Relaxed structures from a DFT study of the reaction O-H* + SiMe2(NMe2)2 → O-SiMe2(NMe2)* + HNMe2 (first ligand exchange) on hydroxylated α-Al2O3(0001), with 15.3 bridging OH per nm²

They can include metastable forms and reference structures, such as a clean host or a free molecule. Learned potentials proposed many of the starting structures, and made any amorphous part.

A slab (Al49C4H32NO84Si), relaxed in r2SCAN+rVV10 with the first 35 atoms held:
171
Lattice="12.5758 0 0 -6.2879 10.891 0 0 0 27.5" pbc="T T F"
Al 0.001 0 6
Al 8.085 1.556 6
Al 3.594 3.112 6
Al -0.897 4.668 6
Al 7.187 6.224 6
Al 2.696 7.78 6
Al -1.796 9.335 6
O 11.002 0.59 6.137
O 1.299 1.069 6.137
O 3.871 1.453 6.137
O 6.511 2.146 6.137
O 9.383 2.625 6.137
O -0.621 3.009 6.137
O 2.019 3.702 6.137
O 4.892 4.181 6.137
O 7.464 4.565 6.137
O -2.472 5.258 6.137
O 0.401 5.737 6.137
O 2.972 6.121 6.137
O 5.612 6.814 6.137
O -4.091 7.293 6.137
O -1.519 7.677 6.137
O 1.121 8.369 6.137
O 3.994 8.848 6.137
O 6.565 9.233 6.137
O -3.37 9.925 6.137
O -0.498 10.404 6.137
O 2.074 10.789 6.137
Al 5.391 1.038 7.002
Al 0.899 2.594 7.002
Al 8.984 4.149 7.002
Al 4.492 5.705 7.002
Al 0.001 7.261 7.002
Al -4.491 8.817 7.002
Al 3.594 10.373 7.002
Al 2.696 0.519 7.279
Al 10.78 2.075 7.28
Al 6.289 3.631 7.28
Al 1.797 5.188 7.282
Al -2.694 6.743 7.28
Al 5.39 8.299 7.282
Al 0.899 9.855 7.281
O 4.275 0.065 8.278
O 6.79 0.56 8.277
O 9.598 0.933 8.28
O -0.215 1.622 8.279
O 2.298 2.115 8.276
O 5.107 2.489 8.278
O 7.87 3.177 8.281
O 10.382 3.671 8.276
O 0.617 4.047 8.28
O 3.376 4.736 8.285
O 5.89 5.225 8.274
O 8.7 5.6 8.278
O -1.111 6.286 8.28
O 1.401 6.782 8.282
O 4.202 7.153 8.289
O 6.97 7.845 8.277
O -3.093 8.34 8.274
O -0.28 8.711 8.279
O 2.477 9.402 8.28
O 4.992 9.895 8.277
O -4.775 10.269 8.277
Al 0.002 0 9.149
Al 3.596 3.11 9.148
Al -0.897 4.665 9.146
Al 7.185 6.221 9.146
Al 8.086 1.554 9.154
Al 2.69 7.785 9.16
Al -1.794 9.333 9.151
Al 5.391 1.035 9.611
Al 0.9 2.595 9.61
Al 8.981 4.148 9.609
Al 4.484 5.706 9.616
Al 0.001 7.265 9.614
Al -4.49 8.819 9.606
Al 3.589 10.374 9.612
O -1.533 7.892 10.445
O 8.362 0.12 10.467
O 11.187 0.478 10.467
O 1.113 0.967 10.465
O 3.873 1.676 10.462
O 6.698 2.035 10.466
O 9.2 2.521 10.468
O -0.624 3.235 10.453
O 2.211 3.586 10.462
O 4.71 4.077 10.465
O 7.466 4.787 10.463
O -2.286 5.144 10.465
O 0.226 5.645 10.487
O 2.951 6.338 10.499
O 5.805 6.698 10.452
O 8.297 7.188 10.459
O 1.315 8.25 10.477
O 3.807 8.742 10.459
O 6.567 9.459 10.457
O -3.187 9.813 10.466
O -0.686 10.296 10.458
Al 2.699 0.515 11.383
Al 10.783 2.076 11.382
Al 6.294 3.628 11.384
Al 1.808 5.169 11.407
Al -2.7 6.744 11.372
Al 5.399 8.3 11.365
Al 0.896 9.851 11.397
Al 12.554 0.02 11.722
Al 8.066 1.573 11.728
Al 3.58 3.124 11.716
Al -0.917 4.69 11.713
Al 7.165 6.243 11.715
Al 2.684 7.791 11.742
Al -1.811 9.356 11.725
O 0.635 4.217 12.524
H -0.591 6.869 12.543
O 4.259 7.312 12.503
O -0.272 8.9 12.518
O 6.93 0.452 12.593
O 9.613 1.105 12.57
O -0.416 1.547 12.624
O 2.45 2.002 12.614
H 0.349 2.147 12.629
O 5.118 2.659 12.57
O 7.668 3.1 12.629
O -2.029 3.562 12.618
H 8.422 3.714 12.648
O 3.174 4.641 12.624
O 6.049 5.111 12.618
H 3.914 5.271 12.644
O 8.709 5.769 12.566
O -1.312 6.221 12.614
O 6.773 7.768 12.619
O -2.944 8.222 12.601
H 7.529 8.379 12.64
O 2.292 9.323 12.631
O 5.144 9.777 12.605
H 3.043 9.941 12.643
O -4.768 10.437 12.566
O -2.224 10.879 12.625
H 4.832 0.585 12.65
O 1.616 6.718 12.815
H 2.867 1.697 13.424
H -1.615 3.252 13.428
H 0.85 4.341 13.445
H 6.477 4.811 13.424
H 4.491 7.435 13.42
H -2.563 7.959 13.442
H -0.004 8.706 13.444
H 5.538 9.469 13.424
H 7.222 0.143 13.453
H 9.77 1.369 13.476
H 5.274 2.942 13.47
H 8.858 6.059 13.465
H -4.603 10.699 13.471
Si 1.575 6.823 14.448
H -1.256 6.874 14.998
N 0.462 8.083 14.997
H 3.636 8.171 14.987
H 1.69 4.426 15.125
H -0.019 4.936 15.054
H 3.942 6.416 15.073
H 1.883 9.623 15.114
C 0.996 5.254 15.302
C 3.213 7.206 15.273
H -1.532 8.573 15.426
C -0.842 7.726 15.538
H 0.225 10.101 15.515
C 0.97 9.301 15.613
H 1.009 5.449 16.379
H 3.055 7.236 16.355
H -0.802 7.477 16.609
H 1.177 9.178 16.687

A slab (Al49C4H32NO84Si), relaxed in r2SCAN+rVV10 with the first 35 atoms held:
171
Lattice="12.5758 0 0 -6.2879 10.891 0 0 0 27.5" pbc="T T F"
Al 0.001 0 6
Al 8.085 1.556 6
Al 3.594 3.112 6
Al -0.897 4.668 6
Al 7.187 6.224 6
Al 2.696 7.78 6
Al -1.796 9.335 6
O 11.002 0.59 6.137
O 1.299 1.069 6.137
O 3.871 1.453 6.137
O 6.511 2.146 6.137
O 9.383 2.625 6.137
O -0.621 3.009 6.137
O 2.019 3.702 6.137
O 4.892 4.181 6.137
O 7.464 4.565 6.137
O -2.472 5.258 6.137
O 0.401 5.737 6.137
O 2.972 6.121 6.137
O 5.612 6.814 6.137
O -4.091 7.293 6.137
O -1.519 7.677 6.137
O 1.121 8.369 6.137
O 3.994 8.848 6.137
O 6.565 9.233 6.137
O -3.37 9.925 6.137
O -0.498 10.404 6.137
O 2.074 10.789 6.137
Al 5.391 1.038 7.002
Al 0.899 2.594 7.002
Al 8.984 4.149 7.002
Al 4.492 5.705 7.002
Al 0.001 7.261 7.002
Al -4.491 8.817 7.002
Al 3.594 10.373 7.002
Al 2.695 0.519 7.279
Al 10.78 2.074 7.28
Al 6.289 3.632 7.28
Al 1.798 5.188 7.282
Al -2.694 6.742 7.281
Al 5.39 8.298 7.282
Al 0.9 9.854 7.28
O 4.276 0.065 8.277
O 6.79 0.56 8.277
O 9.599 0.933 8.278
O -0.215 1.622 8.28
O 2.298 2.115 8.276
O 5.107 2.488 8.278
O 7.869 3.177 8.28
O 10.382 3.672 8.277
O 0.617 4.048 8.281
O 3.376 4.735 8.282
O 5.89 5.225 8.274
O 8.7 5.601 8.279
O -1.111 6.287 8.284
O 1.399 6.785 8.281
O 4.203 7.152 8.285
O 6.971 7.845 8.278
O -3.091 8.338 8.275
O -0.281 8.711 8.279
O 2.475 9.401 8.28
O 4.992 9.895 8.276
O -4.775 10.269 8.278
Al 8.088 1.555 9.149
Al 3.595 3.111 9.147
Al -0.895 4.664 9.15
Al 7.184 6.222 9.149
Al -1.794 9.334 9.144
Al 2.693 7.782 9.158
Al -6.287 10.89 9.153
Al 5.392 1.038 9.608
Al 0.899 2.594 9.611
Al 8.982 4.152 9.609
Al 4.484 5.709 9.616
Al 0 7.26 9.614
Al -4.496 8.818 9.61
Al 3.593 10.371 9.611
O 8.363 0.121 10.463
O 11.187 0.479 10.467
O 1.113 0.966 10.467
O 3.873 1.672 10.462
O 6.699 2.033 10.466
O 9.2 2.522 10.465
O -0.624 3.236 10.453
O 2.211 3.582 10.464
O 4.711 4.074 10.461
O 7.467 4.788 10.462
O -2.284 5.148 10.468
O 0.226 5.645 10.489
O 2.94 6.333 10.479
O 5.805 6.7 10.455
O 8.301 7.189 10.462
O -1.523 7.898 10.459
O 1.302 8.247 10.487
O 3.801 8.74 10.454
O 6.563 9.458 10.463
O -3.187 9.814 10.463
O -0.681 10.3 10.458
Al 2.695 0.516 11.384
Al 10.785 2.077 11.382
Al 6.296 3.631 11.381
Al 1.81 5.168 11.41
Al -2.699 6.742 11.382
Al 5.39 8.298 11.396
Al 0.905 9.852 11.383
Al 12.553 0.017 11.727
Al 8.067 1.577 11.721
Al 3.585 3.118 11.712
Al -0.916 4.695 11.718
Al 7.162 6.249 11.719
Al 2.68 7.783 11.735
Al -1.82 9.357 11.707
O 0.633 4.214 12.527
O 4.247 7.326 12.489
O 6.944 0.44 12.611
H 4.828 0.598 12.641
O 9.608 1.108 12.569
O -0.417 1.547 12.624
O 2.457 2 12.617
H 0.342 2.154 12.632
O 5.125 2.647 12.562
O 7.666 3.098 12.628
O -2.032 3.562 12.613
H 8.419 3.714 12.65
O 3.193 4.638 12.615
O 6.042 5.11 12.608
H 3.939 5.262 12.609
O 8.706 5.768 12.566
O -1.318 6.218 12.632
H -0.595 6.867 12.622
O 6.777 7.77 12.626
O -2.943 8.226 12.602
H 7.532 8.382 12.644
O -0.28 8.88 12.552
O 2.285 9.323 12.627
O 5.132 9.787 12.601
H 3.052 9.923 12.632
O -4.764 10.438 12.565
O -2.214 10.874 12.624
O 1.647 6.689 12.823
H 7.349 0.158 13.434
H 2.869 1.693 13.428
H -1.63 3.265 13.433
H 6.445 4.822 13.43
H -2.557 7.95 13.436
H 5.463 9.459 13.44
H 9.773 1.375 13.472
H 5.299 2.903 13.467
H 0.818 4.365 13.451
H 8.864 6.041 13.469
H 4.24 7.292 13.46
H -0.169 9.186 13.451
H -4.604 10.686 13.475
Si 1.768 6.699 14.461
H 1.768 4.209 15.008
H 3.993 4.987 15.032
H -0.362 7.827 15.041
H 0.964 9.018 14.991
N 3.399 6.998 15.052
H 3.267 9.092 15.113
H 0.145 4.934 15.178
C 1.219 5.107 15.3
C 0.692 7.999 15.272
H 5.274 6.135 15.434
C 4.21 5.908 15.573
C 3.753 8.277 15.649
H 4.838 8.43 15.58
H 1.39 5.244 16.372
H 0.804 7.922 16.358
H 4.044 5.734 16.648
H 3.483 8.342 16.714

A slab (Al49C4H32NO84Si), relaxed in r2SCAN+rVV10 with the first 35 atoms held:
171
Lattice="12.5758 0 0 -6.2879 10.891 0 0 0 27.5" pbc="T T F"
Al 0.001 0 6
Al 8.085 1.556 6
Al 3.594 3.112 6
Al -0.897 4.668 6
Al 7.187 6.224 6
Al 2.696 7.78 6
Al -1.796 9.335 6
O 11.002 0.59 6.137
O 1.299 1.069 6.137
O 3.871 1.453 6.137
O 6.511 2.146 6.137
O 9.383 2.625 6.137
O -0.621 3.009 6.137
O 2.019 3.702 6.137
O 4.892 4.181 6.137
O 7.464 4.565 6.137
O -2.472 5.258 6.137
O 0.401 5.737 6.137
O 2.972 6.121 6.137
O 5.612 6.814 6.137
O -4.091 7.293 6.137
O -1.519 7.677 6.137
O 1.121 8.369 6.137
O 3.994 8.848 6.137
O 6.565 9.233 6.137
O -3.37 9.925 6.137
O -0.498 10.404 6.137
O 2.074 10.788 6.137
Al 5.39 1.038 7.002
Al 0.899 2.594 7.002
Al 8.984 4.149 7.002
Al 4.492 5.705 7.002
Al 0.001 7.261 7.002
Al -4.49 8.817 7.002
Al 3.594 10.373 7.002
Al 2.695 0.519 7.279
Al 10.78 2.075 7.28
Al 6.289 3.631 7.28
Al 1.797 5.188 7.283
Al -2.694 6.742 7.28
Al 5.39 8.298 7.283
Al 0.9 9.854 7.28
O 4.277 0.065 8.277
O 6.79 0.56 8.277
O 9.598 0.933 8.279
O -0.215 1.621 8.278
O 2.299 2.114 8.275
O 5.107 2.488 8.278
O 7.869 3.177 8.28
O 10.381 3.672 8.275
O 0.617 4.047 8.279
O 3.376 4.736 8.285
O 5.89 5.225 8.274
O 8.699 5.601 8.278
O -1.112 6.288 8.281
O 1.401 6.785 8.284
O 4.202 7.153 8.29
O 6.97 7.845 8.278
O -3.091 8.339 8.276
O -0.28 8.711 8.28
O 2.475 9.4 8.284
O 4.992 9.894 8.278
O -4.774 10.268 8.277
Al 0.002 0.001 9.15
Al 8.088 1.556 9.15
Al 3.594 3.11 9.148
Al -0.896 4.665 9.15
Al 7.184 6.221 9.147
Al -1.793 9.334 9.144
Al 2.692 7.782 9.167
Al 5.392 1.037 9.608
Al 0.898 2.596 9.611
Al 8.983 4.151 9.609
Al 4.481 5.706 9.618
Al 0.001 7.259 9.613
Al -4.493 8.819 9.607
Al 3.592 10.372 9.612
O -0.629 3.233 10.446
O 8.363 0.119 10.465
O 11.187 0.48 10.467
O 1.114 0.966 10.465
O 3.874 1.671 10.461
O 6.698 2.032 10.467
O 9.197 2.521 10.464
O 2.214 3.581 10.461
O 4.713 4.074 10.463
O 7.466 4.789 10.463
O -2.285 5.148 10.466
O 0.224 5.644 10.48
O 2.948 6.336 10.501
O 5.802 6.699 10.455
O 8.299 7.189 10.461
O -1.523 7.899 10.458
O 1.303 8.246 10.493
O 3.8 8.741 10.462
O 6.566 9.46 10.458
O -3.186 9.815 10.462
O -0.68 10.3 10.458
Al 2.697 0.517 11.385
Al 10.782 2.079 11.382
Al 6.296 3.63 11.382
Al 1.797 5.156 11.421
Al -2.698 6.74 11.378
Al 5.394 8.305 11.368
Al 0.905 9.851 11.385
Al 12.555 0.028 11.724
Al 8.066 1.575 11.722
Al 3.584 3.119 11.713
Al -0.908 4.689 11.717
Al 7.163 6.247 11.717
Al -1.82 9.357 11.706
Al 2.673 7.777 11.758
O 0.626 4.203 12.526
O 4.257 7.322 12.51
O 6.945 0.438 12.613
H 4.825 0.597 12.645
O 9.608 1.106 12.568
O -0.419 1.554 12.623
O 2.459 1.995 12.61
H 0.325 2.183 12.636
O 5.126 2.647 12.562
O 7.667 3.098 12.627
O -2.04 3.565 12.608
H 8.425 3.708 12.648
O 3.193 4.636 12.618
O 6.047 5.11 12.617
H 3.934 5.264 12.617
O 8.705 5.771 12.568
O -1.316 6.222 12.623
H -0.597 6.875 12.6
O 6.769 7.771 12.62
O -2.946 8.227 12.599
H 7.523 8.384 12.642
O -0.279 8.88 12.551
O 2.282 9.317 12.639
O 5.14 9.786 12.602
O -4.768 10.437 12.566
O -2.214 10.872 12.625
H 3.044 9.922 12.652
O 1.627 6.675 12.813
H 7.353 0.153 13.435
H 2.858 1.707 13.434
H -1.632 3.278 13.429
H 6.472 4.811 13.424
H 4.482 7.454 13.428
H -2.563 7.955 13.436
H 5.521 9.483 13.429
H 9.774 1.376 13.471
H 5.295 2.907 13.467
H 0.806 4.437 13.47
H 8.858 6.051 13.47
H -0.163 9.186 13.45
H -4.603 10.698 13.471
Si 1.648 6.586 14.452
H 4.103 6.19 14.919
H -0.513 7.79 14.95
H 2.966 4.105 15.046
N 1.084 5.021 15.027
H -0.969 5.473 15.026
H 3.638 7.897 15.146
H 0.91 8.856 15.074
C 3.314 6.858 15.267
C 0.529 7.849 15.266
H 1.617 3.034 15.427
H -0.565 3.821 15.509
C 2.015 4.046 15.573
C -0.252 4.871 15.586
H 3.194 6.691 16.342
H 0.554 7.695 16.349
H -0.302 5.147 16.649
H 2.186 4.187 16.651

A slab (Al49C4H32NO84Si), relaxed in r2SCAN+rVV10 with the first 35 atoms held:
171
Lattice="12.5758 0 0 -6.2879 10.891 0 0 0 27.5" pbc="T T F"
Al 0.001 0 6
Al 8.085 1.556 6
Al 3.594 3.112 6
Al -0.897 4.668 6
Al 7.187 6.224 6
Al 2.696 7.78 6
Al -1.796 9.335 6
O 11.002 0.59 6.137
O 1.299 1.069 6.137
O 3.871 1.453 6.137
O 6.511 2.146 6.137
O 9.383 2.625 6.137
O -0.621 3.009 6.137
O 2.019 3.702 6.137
O 4.892 4.181 6.137
O 7.464 4.565 6.137
O -2.472 5.258 6.137
O 0.401 5.737 6.137
O 2.972 6.121 6.137
O 5.612 6.814 6.137
O -4.091 7.293 6.137
O -1.519 7.677 6.137
O 1.121 8.369 6.137
O 3.994 8.848 6.137
O 6.565 9.233 6.137
O -3.37 9.925 6.137
O -0.498 10.404 6.137
O 2.074 10.789 6.137
Al 5.391 1.038 7.002
Al 0.899 2.594 7.002
Al 8.984 4.149 7.002
Al 4.492 5.705 7.002
Al 0.001 7.261 7.002
Al -4.491 8.817 7.002
Al 3.594 10.373 7.002
Al 2.695 0.519 7.279
Al 10.78 2.075 7.28
Al 6.289 3.631 7.281
Al 1.797 5.188 7.283
Al -2.694 6.742 7.28
Al 5.39 8.298 7.283
Al 0.9 9.854 7.28
O 4.276 0.065 8.277
O 6.79 0.56 8.277
O 9.598 0.933 8.279
O -0.215 1.621 8.277
O 2.298 2.114 8.275
O 5.107 2.488 8.278
O 7.869 3.178 8.28
O 10.381 3.672 8.275
O 0.617 4.047 8.279
O 3.376 4.736 8.285
O 5.89 5.225 8.274
O 8.699 5.601 8.278
O -1.112 6.288 8.281
O 1.401 6.785 8.284
O 4.202 7.153 8.29
O 6.97 7.845 8.278
O -3.091 8.338 8.275
O -0.28 8.711 8.28
O 2.475 9.4 8.283
O 4.992 9.894 8.278
O -4.774 10.268 8.277
Al 0.002 0.001 9.15
Al 3.594 3.109 9.148
Al -0.897 4.664 9.149
Al 7.184 6.22 9.147
Al -1.793 9.334 9.144
Al 8.088 1.555 9.15
Al 2.692 7.783 9.166
Al 5.391 1.037 9.608
Al 0.898 2.596 9.611
Al 8.982 4.151 9.609
Al 4.48 5.706 9.619
Al 0.001 7.259 9.613
Al -4.493 8.818 9.607
Al 3.592 10.372 9.612
O -0.63 3.233 10.445
O 8.362 0.119 10.465
O 11.187 0.48 10.466
O 1.114 0.966 10.465
O 3.874 1.671 10.46
O 6.698 2.032 10.467
O 9.197 2.521 10.464
O 2.213 3.581 10.461
O 4.713 4.074 10.463
O 7.465 4.788 10.463
O -2.285 5.148 10.465
O 0.224 5.644 10.48
O 2.948 6.336 10.502
O 5.802 6.699 10.455
O 8.298 7.189 10.461
O -1.523 7.899 10.457
O 1.303 8.245 10.492
O 3.8 8.741 10.462
O 6.566 9.46 10.458
O -3.186 9.815 10.462
O -0.68 10.3 10.458
Al 2.696 0.516 11.385
Al 10.782 2.079 11.382
Al 6.296 3.629 11.382
Al 1.797 5.156 11.421
Al -2.699 6.74 11.379
Al 5.394 8.305 11.368
Al 0.905 9.851 11.384
Al 12.555 0.028 11.723
Al 8.065 1.575 11.722
Al 3.584 3.118 11.713
Al -0.908 4.689 11.716
Al 7.162 6.247 11.717
Al -1.819 9.356 11.705
Al 2.672 7.776 11.758
O 0.625 4.203 12.526
O 4.256 7.323 12.511
O 6.946 0.437 12.614
H 4.824 0.598 12.645
O 9.608 1.106 12.567
O -0.419 1.555 12.623
O 2.458 1.995 12.61
H 0.324 2.184 12.635
O 5.126 2.646 12.562
O 7.667 3.099 12.627
O -2.042 3.566 12.606
H 8.426 3.707 12.647
O 3.193 4.635 12.619
O 6.047 5.111 12.617
H 3.935 5.263 12.618
O 8.705 5.772 12.567
O -1.317 6.222 12.623
H -0.597 6.875 12.601
O 6.769 7.772 12.62
O -2.946 8.227 12.598
H 7.523 8.384 12.641
O -0.279 8.88 12.552
O 2.282 9.316 12.638
O 5.14 9.786 12.602
O -4.768 10.437 12.566
O -2.214 10.871 12.624
H 3.045 9.92 12.651
O 1.626 6.674 12.813
H 7.355 0.151 13.434
H 2.855 1.708 13.435
H -1.638 3.283 13.43
H 6.47 4.811 13.425
H 4.48 7.457 13.429
H -2.566 7.956 13.436
H 5.524 9.482 13.428
H 9.78 1.366 13.472
H 5.296 2.903 13.468
H 0.803 4.438 13.47
H 8.86 6.046 13.47
H -0.162 9.187 13.45
H -4.602 10.696 13.471
Si 1.649 6.584 14.452
H 4.104 6.181 14.913
H 2.959 4.099 15.047
N 1.079 5.02 15.026
H -0.971 5.48 15.027
H -0.507 7.795 14.951
H 0.92 8.856 15.076
H 3.641 7.886 15.153
C 3.316 6.847 15.267
C 0.535 7.85 15.267
H 1.607 3.03 15.419
H -0.575 3.825 15.501
C 2.007 4.04 15.571
C -0.257 4.873 15.584
H 3.197 6.673 16.341
H 0.559 7.695 16.35
H 2.175 4.176 16.649
H -0.307 5.143 16.649
